Relaxed structures: amorphous Si36N35C29 at 2.756 g/cm³

A learned potential made each cell by melting and quenching, and DFT then relaxed it at 0 K.

A cell of the glass, at a fixed density (C28N34Si35), relaxed in r2SCAN+rVV10:
97
Lattice="10.2657 0 0 0 10.2657 0 0 0 10.2657" pbc="T T T"
N 8.653 0.407 0.326
Si 7.16 6.504 0.562
Si 1.514 5.518 0.672
N 3.2 6.024 0.662
N 8.416 7.753 0.736
Si 2.347 2.457 0.847
Si 8.215 3.681 1.079
N 0.916 1.471 1.153
C 6.361 3.542 1.195
N 8.345 5.386 1.335
N 2.002 3.994 1.38
Si 5.35 2.018 1.465
Si 1.202 9.718 1.74
Si 7.953 0.857 1.862
N 3.676 1.891 1.899
Si 3.475 4.799 1.866
C 5.928 6.564 1.92
Si 9.219 6.78 1.947
N 0.631 6.319 1.977
N 8.717 2.416 2.153
N 6.297 0.894 2.355
Si 5.651 4.741 2.364
Si 0.012 1.958 2.67
C 5.285 7.292 2.788
N 2.561 9.801 2.89
C 8.768 9.979 3.053
C 10.06 0.167 3.282
Si 3.222 1.08 3.386
N 2.938 5.211 3.44
Si 1.341 5.818 3.584
N 8.561 7.52 3.568
C 8.097 8.868 3.701
C 4.565 7.695 3.803
C 0.873 2.875 3.931
N 5.594 4.338 4.037
Si 2.977 8.573 4.077
Si 6.246 0.779 4.157
C 0.467 4.307 4.297
N 1.675 7.388 4.368
N 4.535 0.825 4.492
C 1.858 1.876 4.471
C 7.087 9.33 4.532
Si 4.032 4.84 4.633
Si 0.676 0.186 4.934
C 9.527 4.177 4.963
C 8.285 4.879 4.958
N 7.049 2.102 5.066
Si 8.425 6.655 5.108
C 4.96 7.346 5.234
Si 6.775 3.888 5.254
Si 0.874 8.141 5.654
C 4.486 6.213 5.773
N 3.772 3.707 5.908
N 9.687 0.573 6.042
Si 2.523 2.541 6.049
Si 6.217 8.46 5.957
Si 3.948 10.236 5.953
Si 8.358 1.739 6.136
C 9.414 3.261 6.115
N 9.702 7.313 6.055
N 7.289 7.202 6.698
N 5.454 9.807 6.745
N 2.923 1.067 6.937
N 6.251 4.436 6.955
Si 4.539 4.827 6.987
C 1.393 3.52 7.118
C 0.043 3.622 7.192
N 1.632 7.953 7.198
N 7.896 0.97 7.631
Si 8.891 7.403 7.565
Si 9.456 0.141 7.709
Si 6.979 5.722 7.883
Si 6.422 0.192 8.093
C 2.178 8.207 8.219
N 8.661 5.813 8.337
N 3.673 5.064 8.418
N 9.226 8.835 8.427
Si 2.161 1.074 8.536
Si 2.235 4.124 8.639
N 0.389 0.932 8.68
Si 9.729 4.48 8.781
C 5.244 1.098 9.194
C 6.593 9.032 9.23
C 2.928 8.597 9.259
N 2.483 2.557 9.405
N 0.966 5.137 9.363
N 6.185 5.992 9.433
C 4.218 7.943 9.354
C 3.064 10.033 9.438
C 5.168 8.954 9.53
Si 4.35 6.151 9.615
C 4.439 10.209 9.579
C 5.312 2.29 9.775
N 9.175 3.229 9.921
Si 8.21 9.068 9.915
Si 9.883 1.57 10.094
C 5.396 3.52 10.257

A cell of the glass, at a fixed density (C30N36Si37), relaxed in r2SCAN+rVV10:
103
Lattice="10.4679 0 0 0 10.4679 0 0 0 10.4679" pbc="T T T"
Si 10.446 4.105 0.157
C 0.747 0.956 0.425
N 10.372 5.832 0.391
N 3.636 7.795 0.369
Si 3.451 3.341 0.568
Si 7.261 8.861 0.599
N 7.63 1.594 0.715
N 7.197 4.422 0.692
C 1.629 3.575 0.952
N 4.123 4.94 0.992
C 9.154 8.167 1.066
Si 4.463 0.379 1.354
N 9.542 3.371 1.42
Si 7.9 3.085 1.542
C 6.938 5.307 1.484
C 0.31 0.581 1.706
C 7.372 0.616 1.655
N 3.966 2.026 1.695
C 6.186 10.127 1.691
Si 0.147 6.726 1.805
N 1.236 8.136 1.793
Si 2.917 8.294 1.86
Si 10.368 9.227 2.02
C 1.261 3.414 2.263
C 10.312 2.973 2.549
Si 4.781 5.323 2.544
C 6.507 6.094 2.45
N 3.539 9.792 2.494
C 10.382 1.44 2.702
C 7.815 0.275 2.916
C 6.597 9.98 3.142
C 3.648 6.67 3.172
Si 3.682 2.574 3.336
N 7.572 3.137 3.296
C 2.036 3.456 3.492
N 4.828 3.882 3.524
N 9.994 9.35 3.739
Si 9.324 0.455 3.889
Si 9.182 3.589 3.922
N 9.123 5.301 3.897
Si 0.336 5.703 3.902
C 2.893 7.319 3.917
Si 7.63 6.15 3.979
C 5.89 9.554 4.236
Si 4.136 10.052 4.209
Si 6.288 3.622 4.431
C 1.452 4.215 4.495
N 3.866 1.341 4.554
N 7.952 7.637 4.815
N 0.428 7.063 4.922
Si 9.591 8.171 4.936
N 6.705 5.178 5.038
Si 1.851 7.924 5.447
N 8.972 0.881 5.506
Si 6.685 8.61 5.593
N 3.494 9.221 5.643
Si 9.449 2.498 5.933
N 5.922 2.671 5.856
Si 4.283 2.151 6.083
Si 1.559 3.794 6.341
N 5.657 7.374 6.308
N 2.71 6.861 6.541
C 0.878 9.254 6.464
Si 6.508 5.849 6.592
C 9.905 8.865 6.641
N 0.557 2.403 6.682
N 3.271 3.505 6.72
Si 4.093 7.853 6.722
N 8.4 3.443 6.914
Si 8.746 10.325 6.862
N 7.218 9.521 6.982
Si 3.2 10.143 7.166
C 1.383 10.306 7.157
N 0.674 4.999 7.251
N 4.205 1.022 7.384
Si 6.775 3.087 7.356
C 9.832 7.864 7.768
C 5.826 4.644 7.87
Si 9.369 4.572 7.904
Si 1.735 6.243 7.878
Si 0.414 1.228 7.994
C 7.888 6.058 7.972
N 3.873 8.837 8.116
N 9.164 0.901 8.18
Si 3.983 4.193 8.185
C 8.533 7.407 8.426
C 0.433 7.384 8.53
N 6.525 1.846 8.597
Si 7.293 8.736 8.551
C 6.533 5.716 8.722
N 3.051 5.529 8.89
Si 4.818 1.452 8.963
N 9.672 3.67 9.246
Si 7.873 1.102 9.426
N 4.004 2.927 9.447
C 5.768 6.553 9.511
C 0.976 1.227 9.716
Si 4.503 8.892 9.702
N 7.686 9.92 9.745
C 6.132 7.982 9.754
Si 9.731 7.161 9.933
N 4.404 0.145 10.09
Si 4.057 6.171 10.204

A cell of the glass, at a fixed density (C28N34Si35), relaxed in r2SCAN+rVV10:
97
Lattice="10.2657 0 0 0 10.2657 0 0 0 10.2657" pbc="T T T"
N 8.454 3.249 0.094
C 1.373 9.21 0.242
Si 0.259 0.625 0.344
N 8.95 8.097 0.445
Si 7.605 1.79 0.545
Si 4.95 1.909 0.54
C 4.596 5.033 0.549
Si 8.205 6.519 0.534
N 3.914 0.419 0.846
N 8.789 0.567 0.774
Si 0.861 6.397 0.844
Si 5.113 6.761 0.789
Si 2.198 2.719 0.905
N 9.541 5.605 1.17
C 1.6 8.018 1.217
Si 9.31 3.937 1.442
N 6.756 6.565 1.497
Si 8.691 9.364 1.617
C 1.02 1.566 1.741
C 3.853 2.966 1.717
C 4.472 4.295 1.689
N 6.437 2.231 1.76
C 0.653 3.131 1.854
N 1.917 5.614 2.003
N 4.37 7.289 2.28
Si 2.587 7.184 2.468
Si 3.628 0.4 2.598
C 7.32 9.121 2.777
Si 5.801 6.467 2.941
N 8.299 3.883 2.976
Si 1.49 4.309 2.995
C 5.121 4.691 2.987
C 3.729 2.362 3.088
Si 6.595 3.346 3.062
N 9.753 9.655 3.108
C 6.238 9.762 3.085
Si 0.885 0.413 3.232
C 5.207 0.124 3.529
N 2.418 9.806 3.463
C 2.984 3.542 3.917
C 4.13 4.583 4.128
Si 8.501 9.162 4.174
Si 9.021 4.581 4.333
N 0.406 4.899 4.34
N 2.15 7.165 4.282
Si 4.969 1.728 4.376
N 6.275 7.101 4.412
N 0.837 1.455 4.66
N 6.333 2.769 4.771
Si 2.48 8.745 4.872
Si 2.252 2.369 5.123
C 4.226 5.35 5.252
N 8.817 7.863 5.265
N 7.868 0.044 5.391
Si 1.381 6.012 5.373
N 3.716 1.465 5.54
N 7.881 5.03 5.534
Si 7.515 6.77 5.561
Si 5.04 7.042 5.626
N 1.118 9.282 5.798
N 4.006 8.473 5.91
C 7.013 0.16 6.212
Si 0.725 0.662 6.238
Si 6.608 3.827 6.167
C 3.647 4.835 6.498
Si 10.112 8.224 6.484
N 0.355 6.619 6.626
C 2.346 5.144 6.772
N 6.353 6.988 6.839
N 1.742 2.169 6.858
N 6.105 0.365 7.074
Si 3.393 1.605 7.207
C 4.842 4.145 7.214
Si 4.466 9.338 7.379
N 7.423 3.131 7.62
C 10.164 0.27 7.894
C 4.55 2.769 7.906
Si 0.852 5.625 7.962
C 9.795 9.152 7.995
N 3.357 0.186 8.109
Si 6.231 1.93 8.14
N 10.195 4.141 8.27
Si 1.03 2.766 8.407
C 5.127 4.973 8.43
Si 6.319 6.36 8.449
Si 8.471 4.085 8.819
C 0.234 1.21 8.88
C 4.517 8.506 9.021
N 7.823 5.764 9.165
C 4.026 3.043 9.329
N 0.717 6.625 9.337
N 2.448 2.958 9.482
C 4.521 4.438 9.535
C 5.343 7.568 9.486
Si 0.058 8.278 9.499
N 6.323 1.417 9.72
Si 3.168 9.71 9.809

A cell of the glass, at a fixed density (C30N36Si37), relaxed in r2SCAN+rVV10:
103
Lattice="10.4679 0 0 0 10.4679 0 0 0 10.4679" pbc="T T T"
C 9.162 3.036 0.068
C 6 1.709 0.3
N 3.609 10.099 0.265
N 4.487 7.342 0.521
N 0.482 0.788 0.611
N 4.971 4.729 0.572
Si 0.995 5.653 0.623
N 9.281 8.55 0.599
C 6.991 2.319 0.705
Si 3.602 3.659 0.655
N 1.881 4.135 0.668
N 9.747 5.97 0.712
Si 4.602 0.871 1.042
C 8.268 2.719 1.078
Si 4.304 8.851 1.313
C 7.181 6.751 1.42
Si 5.418 6.135 1.539
N 3.755 2.304 1.736
C 1.348 7.02 1.938
Si 8.017 8.408 1.909
C 5.563 9.959 1.906
Si 8.78 6.01 2.167
Si 0.642 0.724 2.315
C 2.356 7.601 2.415
C 6.857 9.925 2.411
N 10.094 9.873 2.753
Si 8.499 3.066 2.862
C 3.384 8.245 3.031
N 9.152 4.631 3.137
N 9.051 7.493 3.08
C 7.312 0.525 3.229
N 2.188 0.575 3.162
Si 0.09 8.254 3.239
N 10.07 1.872 3.328
Si 3.204 2.036 3.332
N 5.041 5.786 3.256
N 6.828 3.216 3.618
Si 9.019 0.365 3.715
Si 2.577 9.583 4.142
Si 6.264 1.7 4.194
Si 3.945 6.781 4.249
N 4.54 1.655 4.334
N 2.263 3.179 4.309
Si 6.002 4.641 4.384
N 1.055 8.834 4.606
Si 0.697 2.435 4.745
N 2.48 6.004 4.721
Si 9.138 4.864 4.908
N 9.005 10.319 5.332
Si 2.903 4.462 5.432
C 7.417 5.261 5.352
N 9.927 3.348 5.485
N 3.656 9.828 5.47
C 10.061 6.213 5.589
N 4.703 4.555 5.656
N 4.527 7.256 5.822
Si 0.232 9.961 5.759
Si 3.925 1.042 5.87
C 1.104 1.08 5.92
Si 1.321 6.378 6.014
C 6.686 1.596 6.222
C 7.161 6.162 6.394
Si 7.535 10.356 6.352
Si 4.558 8.802 6.544
C 9.514 7.023 6.579
N 6.238 9.211 6.613
Si 5.269 5.939 6.698
C 2.273 1.239 6.75
C 5.378 1.472 6.892
N 1.912 4.836 6.856
C 7.697 2.347 6.993
C 8.136 7.044 6.999
Si 9.585 2.717 7.087
C 0.218 7.756 7.293
N 0.285 9.234 7.254
Si 7.305 8.458 7.82
N 8.175 9.953 7.897
C 2.722 0.874 8.054
C 4.996 2.143 8.055
C 7.247 3.032 8.104
N 9.865 4.165 8.091
N 10.143 1.54 8.341
N 3.94 8.657 8.273
Si 9.78 10.29 8.34
Si 1.105 4.574 8.379
N 4.828 5.916 8.412
C 5.901 3.12 8.51
C 3.632 1.972 8.59
Si 8.469 4.006 9.124
Si 0.52 7.445 9.084
Si 4.847 7.488 9.242
Si 2.804 9.727 9.187
N 6.544 7.923 9.254
Si 5.649 4.728 9.415
N 1.27 5.968 9.397
C 3.129 2.868 9.503
N 7.323 5.202 9.534
C 1.702 3.297 9.772
N 1.383 8.805 9.792
Si 0.208 2.14 9.959
Si 7.616 6.793 10.058
C 9.425 7.268 10.291
Si 10.44 9.702 10.391

A cell of the glass, at a fixed density (C28N34Si35), relaxed in r2SCAN+rVV10:
97
Lattice="10.2657 0 0 0 10.2657 0 0 0 10.2657" pbc="T T T"
Si 2.69 4.052 0.029
C 7.346 2.039 0.093
Si 8.091 3.8 0.115
Si 1.646 8.631 0.138
N 10.136 1.285 0.277
N 1.927 2.644 0.548
N 6.915 4.957 0.689
Si 0.351 5.65 0.742
N 2.329 10.128 0.722
N 9.652 4.043 0.855
Si 4.032 0.24 1.042
C 0.338 7.615 0.974
N 2.074 5.25 1.138
N 6.411 7.616 1.129
Si 0.27 2.62 1.296
Si 5.43 4.408 1.267
Si 7.155 9.175 1.268
Si 6.566 1.685 1.801
C 5.778 10.265 1.837
N 5.38 2.903 2.064
C 10.095 6.716 2.183
N 4.749 5.634 2.287
Si 3.072 5.362 2.613
Si 5.673 7.061 2.607
N 8.365 9.248 2.587
C 3.677 0.865 3.035
C 0.076 1.806 2.955
Si 8.893 0.561 3.213
Si 8.882 7.705 3.193
N 7.506 1.602 3.29
Si 4.316 2.628 3.378
N 3.013 3.766 3.405
N 4.604 8.184 3.374
Si 5.182 9.834 3.571
C 2.817 0.113 3.732
Si 0.776 6.355 3.725
N 2.484 6.573 3.711
C 7.257 6.867 3.789
C 7.491 5.469 3.859
C 7.554 4.275 4.057
C 0.562 2.014 4.226
C 2.225 9.423 4.377
N 0.585 4.753 4.468
Si 7.061 2.667 4.634
Si 1.781 3.413 4.58
N 10.144 7.674 4.589
Si 3.344 7.834 4.601
N 9.372 0.086 4.754
N 5.31 2.639 4.783
Si 0.52 9.506 5.084
C 6.991 7.337 5.202
C 0.004 1.18 5.325
C 5.563 9.602 5.396
C 6.146 8.378 5.675
N 2.792 2.947 6.058
Si 10.212 4.876 6.072
N 7.734 2.588 6.273
Si 4.553 2.675 6.331
C 7.459 6.728 6.397
Si 10.225 7.37 6.358
N 1.098 6.09 6.616
Si 9.33 2 6.695
C 8.817 6.158 6.677
N 0.482 8.967 6.701
C 5 10.101 6.684
N 0.197 3.38 6.946
C 3.902 7.684 6.962
C 5.02 1.116 7.239
N 5.346 3.913 7.32
Si 5.807 7.343 7.267
Si 1.792 2.847 7.482
C 4.562 8.98 7.539
Si 6.943 3.196 7.755
Si 0.412 10.191 7.919
N 9.191 0.867 8.007
C 2.98 7.323 8.14
Si 1.74 5.896 8.167
N 1.637 1.253 8.297
N 2.6 4.32 8.468
Si 8.997 5.674 8.489
Si 4.669 4.825 8.605
C 5.354 1.12 8.723
N 8.097 4.183 8.662
N 5.64 6.282 8.769
C 4.019 9.316 8.832
C 6.422 1.953 9.076
N 0.35 5.671 9.174
C 3.057 8.243 9.177
N 0.391 9.121 9.255
C 4.519 0.203 9.5
N 8.309 6.922 9.479
Si 8.696 0.851 9.724
Si 9.352 8.27 10.033
Si 1.542 1.137 10.069
Si 6.766 6.495 10.11
N 4.389 4.209 10.184
N 8.121 9.524 10.162

A cell of the glass, at a fixed density (C30N36Si37), relaxed in r2SCAN+rVV10:
103
Lattice="10.4679 0 0 0 10.4679 0 0 0 10.4679" pbc="T T T"
N 1.406 5.053 0.04
Si 1.26 0.883 0.203
N 2.974 0.961 0.302
N 3.945 3.565 0.265
Si 0.088 4.019 0.273
N 7.941 2.152 0.392
N 0.323 2.317 0.443
N 3.772 6.437 0.501
C 9.427 8.259 0.543
Si 3.996 10.033 0.524
Si 2.996 4.879 0.785
N 1.547 7.878 0.844
Si 7.717 8.801 0.813
N 6.83 7.251 1.002
Si 4.032 2.057 1.129
C 5.409 0.73 1.192
Si 9.329 2.377 1.479
Si 2.985 7.481 1.624
Si 0.356 8.866 1.638
N 0.857 0.058 1.711
N 9.689 4.086 1.804
N 3.709 8.97 1.854
C 6.542 6.676 2.214
N 7.871 9.72 2.276
C 6.944 5.33 2.439
C 2.64 5.005 2.566
Si 6.409 0.142 2.717
Si 8.77 5.125 2.733
N 9.639 1.72 3.02
C 3.62 2.143 2.96
C 2.559 6.307 2.994
Si 0.876 1.22 3.124
C 2.272 2.656 3.243
N 10.241 8.339 3.23
C 6.272 4.451 3.346
Si 4.077 9.627 3.36
C 3.753 0.881 3.618
C 2.26 4.088 3.611
N 5.701 9.306 3.583
N 6.806 1.521 3.69
Si 5.579 2.823 3.741
Si 8.667 9.044 3.696
Si 6.112 7.675 3.757
Si 8.458 1.562 4.304
C 9.59 5.69 4.379
C 2.164 6.316 4.413
N 7.686 7.788 4.421
Si 0.419 7.235 4.456
N 1.165 0.398 4.603
C 2.18 4.815 4.819
N 4.998 6.748 4.753
N 3.273 9.071 4.773
N 8.903 10.364 4.82
Si 5.592 5.052 4.924
Si 2.831 0.301 5.082
Si 3.462 7.43 5.21
N 8.629 2.956 5.335
N 4.946 3.415 5.309
Si 8.157 6.463 5.403
Si 9.93 4.159 5.507
Si 10.445 10.14 5.588
N 0.518 8.407 5.837
N 6.951 5.244 5.958
C 0.941 3.297 6.334
C 2.229 4.156 6.266
N 3.414 1.061 6.54
Si 3.835 2.828 6.533
Si 7.787 3.82 6.623
N 2.974 7.262 6.813
C 0.583 2.125 6.854
N 9.21 4.785 6.985
C 8.776 7.172 6.959
C 0.012 0.94 7.052
Si 1.496 8.104 7.283
C 4.03 0.152 7.536
C 8.824 8.409 7.549
Si 2.545 5.737 7.568
C 9.122 6.009 7.622
C 5.484 0.076 7.685
N 7.407 2.801 7.963
C 9.294 9.483 7.976
N 4.667 2.866 8.062
C 10.127 0.071 8.209
Si 6.024 1.73 8.234
C 1.828 9.663 8.326
N 1.313 6.739 8.421
C 3.277 9.825 8.402
N 3.875 5.477 8.603
Si 5.855 9.147 8.89
N 5.896 7.356 8.967
C 0.894 10.39 9.046
Si 4.719 4.093 9.244
Si 8.863 5.947 9.381
Si 4.223 7.081 9.397
C 4.017 9.014 9.411
Si 7.73 3.42 9.61
N 9.209 4.302 9.704
N 6.331 4.557 9.761
Si 6.775 6.251 9.952
N 7.056 9.758 10.02
Si 1.035 6.731 10.125
C 9.771 7.15 10.33
Si 6.698 0.993 10.384
